Relaxed point defects in GeBeAs2 (Pca21)

Each is one defect in a periodic cell, named by the atoms that it adds and removes. Nearby atoms may have rearranged, and its site needn't be the most stable one. Unless it was free, the lattice is the bulk crystal's, which may come from another functional.

One interstitial H atom (As32Be16Ge16H, charge +1), loosely relaxed in r2SCAN:
65
Lattice="6.6167 -7.6186 0 -6.6167 -7.6186 0 0 0 -12.5414" pbc="T T T"
Be -0.53 -12.376 -12.536
Be -3.836 -10.458 -12.528
Be 2.77 -10.466 -12.533
H -0.072 -4.566 -11.375
As -0.591 -12.477 -10.27
As -3.897 -10.334 -10.257
As 2.703 -10.344 -10.268
As -0.467 -8.459 -10.1
As -3.805 -6.758 -10.107
As 2.836 -6.771 -10.091
As -0.46 -0.799 -10.11
As -0.563 -4.856 -9.952
Ge 1.661 -12.363 -9.377
Ge -1.631 -10.469 -9.383
Be -4.96 -8.556 -9.39
Be 1.655 -8.557 -9.389
Be -1.697 -6.749 -9.403
Be 4.969 -6.649 -9.396
Ge -1.677 -2.744 -9.353
Ge 1.787 -4.739 -9.285
As -5.029 -8.666 -7.157
As 1.588 -8.674 -7.153
As -1.721 -6.53 -7.152
As 4.9 -6.53 -7.152
As 1.708 -12.245 -6.953
As -1.59 -10.576 -6.961
As 1.738 -4.62 -6.884
As -1.602 -2.94 -6.938
Ge 0.545 -14.276 -6.268
Be 0.528 -10.459 -6.256
Ge -2.767 -8.564 -6.28
Ge 3.844 -8.532 -6.26
Ge 0.549 -6.664 -6.268
Be -2.787 -4.751 -6.269
Be 0.53 -2.826 -6.255
Be 3.864 -4.758 -6.24
As 0.599 -10.345 -3.991
As -2.718 -4.867 -4.001
As 3.929 -4.865 -3.985
As 0.594 -2.715 -3.991
As 0.478 -14.385 -3.824
As -2.831 -8.448 -3.837
As 3.781 -8.43 -3.821
As 0.476 -6.769 -3.824
Ge 1.652 -4.747 -3.166
Ge -1.679 -2.839 -3.152
Ge 1.638 -12.369 -3.126
Ge -1.661 -10.458 -3.117
Be 1.654 -8.555 -3.129
Be -4.958 -8.549 -3.131
Be -1.66 -6.662 -3.148
Be 4.97 -6.658 -3.118
As -4.896 -8.684 -0.889
As 1.72 -8.683 -0.887
As -1.624 -6.598 -0.9
As 5.026 -6.541 -0.878
As 1.588 -12.248 -0.697
As -1.714 -10.589 -0.69
As 1.627 -4.633 -0.732
As -1.741 -2.94 -0.723
Be -0.555 -4.767 -0.337
Ge -0.537 -8.577 0.001
Ge -3.885 -6.658 -0.008
Ge 2.758 -6.669 -0.002
Ge -0.543 -0.937 -0.018

One interstitial H atom (As32Be16Ge16H, charge -1), loosely relaxed in r2SCAN:
65
Lattice="6.6167 -7.6186 0 -6.6167 -7.6186 0 0 0 -12.5414" pbc="T T T"
Ge -0.315 -0.566 -12.384
H 0.471 -14.513 -11.739
As -0.607 -12.548 -10.311
As -3.906 -10.368 -10.273
As 2.699 -10.387 -10.276
As -0.604 -4.893 -10.288
As -0.481 -8.477 -10.114
As -3.766 -6.809 -10.114
As 2.82 -6.792 -10.119
As -0.507 -0.894 -9.999
Ge 1.655 -12.423 -9.428
Ge -1.633 -10.514 -9.418
Be -4.969 -8.587 -9.383
Be 1.645 -8.592 -9.42
Be -1.643 -6.693 -9.407
Be 4.948 -6.701 -9.388
Ge 1.655 -4.775 -9.415
Ge -1.671 -2.907 -9.377
As 1.579 -8.702 -7.172
As -1.724 -6.555 -7.161
As -5.025 -8.704 -7.146
As 4.874 -6.555 -7.147
As 1.701 -12.281 -6.987
As -1.6 -10.602 -6.983
As 1.699 -4.649 -6.979
As -1.619 -3.003 -6.952
Ge 0.534 -14.302 -6.281
Be 0.52 -10.493 -6.276
Ge -2.755 -8.578 -6.276
Ge 3.839 -8.587 -6.274
Ge 0.543 -6.681 -6.283
Be -2.797 -4.785 -6.256
Be 3.819 -4.766 -6.277
Be 0.508 -2.874 -6.263
As 0.599 -10.362 -4.008
As -2.708 -4.866 -3.994
As 3.89 -4.862 -4.015
As 0.579 -2.74 -4.002
As 0.476 -14.392 -3.831
As 3.786 -8.465 -3.834
As -2.82 -8.45 -3.832
As 0.484 -6.773 -3.832
Be -4.956 -8.573 -3.153
Be 4.944 -6.66 -3.162
Ge 1.652 -12.378 -3.12
Ge -1.665 -10.472 -3.131
Be 1.657 -8.567 -3.134
Be -1.645 -6.652 -3.127
Ge 1.634 -4.745 -3.12
Ge -1.667 -2.853 -3.061
As -4.821 -8.7 -0.93
As 1.724 -8.697 -0.89
As -1.551 -6.482 -0.89
As 4.974 -6.466 -0.944
As 1.618 -12.247 -0.7
As -1.686 -10.563 -0.705
As 1.587 -4.615 -0.689
As -1.632 -2.807 -0.655
Be -0.522 -12.362 -0.037
Be -3.806 -10.469 -0.006
Be 2.841 -10.466 -0.015
Ge -0.54 -8.526 -0.028
Ge -3.823 -6.673 -0.029
Ge 2.746 -6.66 -0.032
Be -0.543 -4.675 -0.013

One interstitial H atom (As64Be32Ge32H, atomic moments summing to 0.5 μB), relaxed in r2SCAN:
129
Lattice="0 7.6186 -12.5414 0 7.6186 12.5414 13.2334 7.6186 0" pbc="T T T"
As 6.022 10.364 -10.285
As 9.329 12.496 -10.277
As 2.825 8.469 -10.114
As 12.753 14.402 -10.119
Be 1.654 6.678 -9.415
Be 4.957 8.576 -9.415
Ge 4.976 12.38 -9.407
As 1.585 6.566 -7.174
As 4.878 8.698 -7.172
As 8.207 14.172 -7.175
As 11.514 16.306 -7.173
As 1.684 10.64 -6.959
As 8.328 10.598 -6.981
As 5.023 12.259 -6.98
As 11.639 12.264 -6.982
Be 0.528 4.781 -6.28
Ge 3.852 6.673 -6.296
Ge 0.548 8.585 -6.286
Ge 7.152 8.575 -6.301
Be 3.82 10.483 -6.274
Be 10.455 10.473 -6.282
Be 7.148 12.39 -6.28
Ge 10.473 14.289 -6.294
As 0.601 4.883 -4.011
As 3.922 10.353 -4.01
As 10.53 10.366 -4.014
As 7.217 12.495 -4.01
As 0.584 12.562 -3.983
As 10.531 17.984 -4.017
As 7.104 8.464 -3.853
As 3.796 6.784 -3.846
As 0.483 8.453 -3.842
As 3.802 14.407 -3.846
As 10.407 14.407 -3.846
As 7.105 16.084 -3.849
Ge 1.653 2.871 -3.141
Ge 4.959 4.767 -3.138
Be 1.664 6.668 -3.143
Be 8.272 6.674 -3.148
Be 4.978 8.564 -3.141
Ge 1.667 10.443 -3.113
Ge 8.265 10.477 -3.141
Ge 4.953 12.38 -3.138
Ge 11.57 12.389 -3.141
Be 8.274 14.291 -3.148
Be 11.585 16.192 -3.144
As 1.729 6.548 -0.901
As 8.345 6.549 -0.906
As 5.035 8.683 -0.898
As 11.649 8.686 -0.906
As 1.73 14.167 -0.895
As 8.341 14.171 -0.908
As 5.032 16.308 -0.903
As 11.649 16.306 -0.902
As 1.599 2.981 -0.713
As 4.911 4.646 -0.711
As 1.609 10.578 -0.685
As 8.215 10.596 -0.713
As 4.91 12.263 -0.711
As 11.526 12.265 -0.715
As 8.218 18.218 -0.712
As 11.531 19.877 -0.701
Be 2.785 4.763 -0.008
Ge 6.079 6.668 -0.02
Ge 2.774 8.557 -0.005
Ge 9.382 8.569 -0.028
Be 6.092 10.47 -0.01
Be 12.709 10.472 -0.017
Be 2.785 12.379 -0.002
Be 9.397 12.386 -0.019
Ge 6.073 14.29 -0.026
Ge 12.692 14.29 -0.027
Ge 2.765 16.192 -0.021
Ge 9.381 16.188 -0.027
Be 6.094 18.09 -0.012
Be 12.714 18.083 -0.005
Be 9.402 20.004 -0.005
Ge 12.691 21.908 -0.025
As 12.639 10.36 2.249
As 9.311 12.498 2.245
As 2.712 4.876 2.26
As 6.02 10.363 2.257
As 2.711 12.499 2.264
As 12.639 17.981 2.261
As 6.137 6.781 2.429
As 2.838 8.457 2.437
As 9.447 8.462 2.42
As 6.13 14.405 2.423
As 12.75 14.399 2.421
As 9.446 16.078 2.421
Ge 1.66 2.867 3.145
Be 1.658 6.674 3.109
Be 8.273 6.674 3.126
Be 4.968 8.572 3.131
Be 11.579 8.572 3.124
Ge 1.669 10.477 3.136
Ge 8.282 10.476 3.129
Ge 4.976 12.383 3.132
Ge 11.576 12.377 3.1
Be 8.264 14.294 3.121
Be 11.578 16.188 3.125
Ge 8.283 18.093 3.132
Ge 11.595 20.001 3.133
As 1.619 6.58 5.343
As 4.9 8.697 5.371
As 8.19 14.177 5.361
As 11.515 16.306 5.369
As 11.593 12.255 5.517
As 1.712 10.609 5.563
As 8.325 10.597 5.559
As 5.022 12.268 5.558
Be 0.463 4.876 6.237
Ge 3.876 6.674 6.248
Ge 0.555 8.576 6.244
Ge 7.165 8.57 6.247
Ge 10.459 14.29 6.237
Be 3.837 10.481 6.261
Be 10.445 10.462 6.259
Be 7.144 12.39 6.259
H 13.066 13.54 7.299
As 3.915 10.369 8.528
As 7.22 12.498 8.529
As 0.492 8.479 8.693
As 10.398 14.41 8.688
Be 1.677 6.716 9.412
Be 4.974 8.577 9.394
Ge 8.266 10.479 9.4
Ge 11.543 12.395 9.418
Be 11.586 16.19 9.392
